Relaxed structures: P-6m2 NbN(10-10) on Pm-3m MgAg(100)

5 cells of NbN(10-10) on 4 of MgAg(100), with [2-423] along [010]; the film is strained by +2.3% and −0.3% in the plane and −0.4% along its normal. The learned potential PET-MAD placed the film on the substrate, for up to three pairs of terminations. DFT then relaxed up to 6 Å on each side of the interface, with the rest of the substrate held and the rest of the film rigid, and the same atoms of each slab alone.

The interface (16 Ag, 16 Mg, 25 N and 25 Nb atoms), relaxed in r2SCAN+rVV10:
82
Lattice="6.5716 0 0 0 6.5716 0 0 0 38.4" pbc="T T F"
Ag 1.641 1.643 7.098
Ag 4.927 1.643 7.098
Ag 1.641 4.929 7.098
Ag 4.927 4.929 7.098
Mg 3.284 3.285 8.643
Mg 6.57 3.285 8.643
Mg 3.284 6.571 8.643
Mg 6.57 6.571 8.643
Ag 1.641 1.644 10.308
Ag 4.927 1.644 10.308
Ag 1.641 4.93 10.308
Ag 4.927 4.93 10.308
Mg 0 0 11.924
Mg 3.286 0 11.924
Mg 0 3.286 11.924
Mg 3.286 3.286 11.924
Ag 1.643 1.643 13.567
Ag 4.929 1.643 13.567
Ag 1.643 4.929 13.567
Ag 4.929 4.929 13.567
Mg 6.567 0.002 15.187
Mg 0.004 3.291 15.188
Mg 3.29 3.282 15.188
Mg 3.282 6.567 15.188
Ag 4.93 1.641 16.722
Ag 1.644 4.93 16.72
Ag 1.64 1.642 16.832
Ag 4.927 4.928 16.87
Mg 3.488 0.288 18.504
Mg 6.366 2.998 18.505
Mg 2.983 3.486 18.504
Mg 0.298 6.369 18.504
N 3.6 0.939 20.512
N 6.253 2.346 20.512
N 2.337 3.595 20.513
N 0.943 6.261 20.513
N 4.926 4.928 20.584
Nb 5.568 0.323 21.243
Nb 1.641 1.643 21.206
Nb 4.285 2.962 21.243
Nb 0.325 4.287 21.246
Nb 2.956 5.57 21.245
N 2.292 0.33 22.926
N 4.926 1.643 22.931
N 0.989 2.955 22.926
N 3.611 4.266 22.945
N 6.242 5.59 22.945
Nb 0.328 0.987 23.78
Nb 2.953 2.298 23.78
Nb 5.585 3.614 23.786
Nb 1.641 4.928 23.786
Nb 4.267 6.243 23.786
N 3.613 0.986 25.482
N 6.242 2.3 25.482
N 2.299 3.614 25.482
N 4.927 4.928 25.482
N 0.984 6.243 25.482
Nb 5.581 0.328 26.328
Nb 1.638 1.642 26.328
Nb 4.267 2.956 26.328
Nb 0.324 4.271 26.328
Nb 2.953 5.585 26.328
N 2.294 0.327 28.021
N 4.923 1.642 28.021
N 0.98 2.956 28.021
N 3.608 4.27 28.021
N 6.237 5.585 28.021
Nb 0.323 0.984 28.878
Nb 2.951 2.298 28.878
Nb 5.58 3.612 28.878
Nb 1.637 4.927 28.878
Nb 4.266 6.241 28.878
N 3.609 0.985 30.564
N 6.237 2.299 30.564
N 2.294 3.613 30.564
N 4.923 4.928 30.564
N 0.98 6.242 30.564
Nb 5.582 0.33 31.379
Nb 1.638 1.645 31.379
Nb 4.267 2.959 31.379
Nb 0.324 4.274 31.379
Nb 2.953 5.588 31.379

The strained slab of P-6m2 NbN(10-10) alone (25 N and 25 Nb atoms), relaxed in r2SCAN+rVV10:
50
Lattice="6.5716 0 0 0 6.5716 0 0 0 24" pbc="T T F"
N 3.613 0.988 6.626
N 6.241 2.303 6.626
N 2.298 3.617 6.626
N 4.927 4.931 6.626
N 0.984 6.245 6.626
Nb 5.584 0.331 7.203
Nb 1.641 1.646 7.203
Nb 4.269 2.96 7.203
Nb 0.327 4.274 7.203
Nb 2.955 5.589 7.203
N 2.298 0.331 8.973
N 4.927 1.645 8.973
N 0.984 2.959 8.973
N 3.613 4.274 8.973
N 6.241 5.588 8.973
Nb 0.327 0.988 9.805
Nb 2.956 2.303 9.805
Nb 5.584 3.617 9.805
Nb 1.641 4.931 9.805
Nb 4.27 6.245 9.805
N 3.614 0.988 11.512
N 6.242 2.303 11.512
N 2.3 3.617 11.512
N 4.928 4.931 11.512
N 0.985 6.246 11.512
Nb 5.582 0.33 12.358
Nb 1.639 1.645 12.358
Nb 4.268 2.959 12.358
Nb 0.325 4.273 12.358
Nb 2.953 5.588 12.358
N 2.295 0.33 14.051
N 4.923 1.644 14.051
N 0.981 2.959 14.051
N 3.609 4.273 14.051
N 6.238 5.587 14.051
Nb 0.323 0.986 14.908
Nb 2.952 2.301 14.908
Nb 5.581 3.615 14.908
Nb 1.638 4.929 14.908
Nb 4.266 6.244 14.908
N 3.61 0.987 16.594
N 6.238 2.302 16.594
N 2.295 3.616 16.594
N 4.924 4.93 16.594
N 0.981 6.245 16.594
Nb 5.582 0.333 17.409
Nb 1.639 1.648 17.409
Nb 4.268 2.962 17.409
Nb 0.325 4.276 17.409
Nb 2.954 5.59 17.409

The interface (16 Ag, 16 Mg, 25 N and 25 Nb atoms), relaxed in r2SCAN+rVV10:
82
Lattice="6.5716 0 0 0 6.5716 0 0 0 38.4" pbc="T T F"
Mg -0.001 0 7.11
Mg 3.285 0 7.11
Mg -0.001 3.285 7.11
Mg 3.285 3.285 7.11
Ag 1.643 1.644 8.656
Ag 4.929 1.644 8.656
Ag 1.643 4.93 8.656
Ag 4.929 4.93 8.656
Mg 0 0 10.324
Mg 3.286 0 10.324
Mg 0 3.285 10.324
Mg 3.286 3.285 10.324
Ag 1.643 1.643 11.923
Ag 4.929 1.643 11.923
Ag 1.643 4.929 11.923
Ag 4.929 4.929 11.923
Mg 0 0 13.566
Mg 3.286 0 13.566
Mg 0 3.286 13.566
Mg 3.286 3.286 13.566
Ag 1.587 1.69 15.233
Ag 4.977 1.694 15.233
Ag 1.593 4.88 15.231
Ag 4.982 4.885 15.234
Mg 3.283 0.002 16.65
Mg 0 0.003 16.812
Mg 3.283 3.289 16.794
Mg 6.569 3.289 17.043
Ag 1.677 1.416 18.385
Ag 4.693 1.639 18.389
Ag 1.869 4.94 18.388
Ag 4.891 5.166 18.385
N 1.309 0.709 20.509
N 3.955 1.975 20.509
N 2.589 4.629 20.511
N 5.235 5.896 20.509
N 6.557 3.303 20.562
Nb 3.272 0.017 21.152
Nb 5.911 1.342 21.164
Nb 1.949 2.656 21.163
Nb 4.594 3.949 21.163
Nb 0.632 5.263 21.163
N 6.557 0.017 22.871
N 2.617 1.33 22.871
N 5.242 2.642 22.887
N 1.301 3.964 22.887
N 3.926 5.275 22.872
Nb 4.586 0.674 23.72
Nb 0.644 1.988 23.724
Nb 3.271 3.303 23.724
Nb 5.899 4.617 23.724
Nb 1.957 5.932 23.72
N 1.301 0.675 25.422
N 3.93 1.989 25.422
N 6.558 3.303 25.422
N 2.615 4.618 25.422
N 5.244 5.932 25.422
Nb 3.269 0.017 26.268
Nb 5.898 1.331 26.268
Nb 1.955 2.645 26.268
Nb 4.584 3.96 26.268
Nb 0.641 5.274 26.268
N 6.554 0.016 27.962
N 2.611 1.331 27.962
N 5.239 2.645 27.962
N 1.296 3.959 27.962
N 3.925 5.274 27.962
Nb 4.582 0.673 28.818
Nb 0.639 1.987 28.818
Nb 3.268 3.301 28.818
Nb 5.897 4.616 28.818
Nb 1.954 5.93 28.818
N 1.297 0.674 30.504
N 3.925 1.988 30.504
N 6.554 3.302 30.504
N 2.611 4.617 30.504
N 5.24 5.931 30.504
Nb 3.27 0.02 31.32
Nb 5.898 1.334 31.32
Nb 1.955 2.648 31.32
Nb 4.584 3.962 31.32
Nb 0.641 5.277 31.32
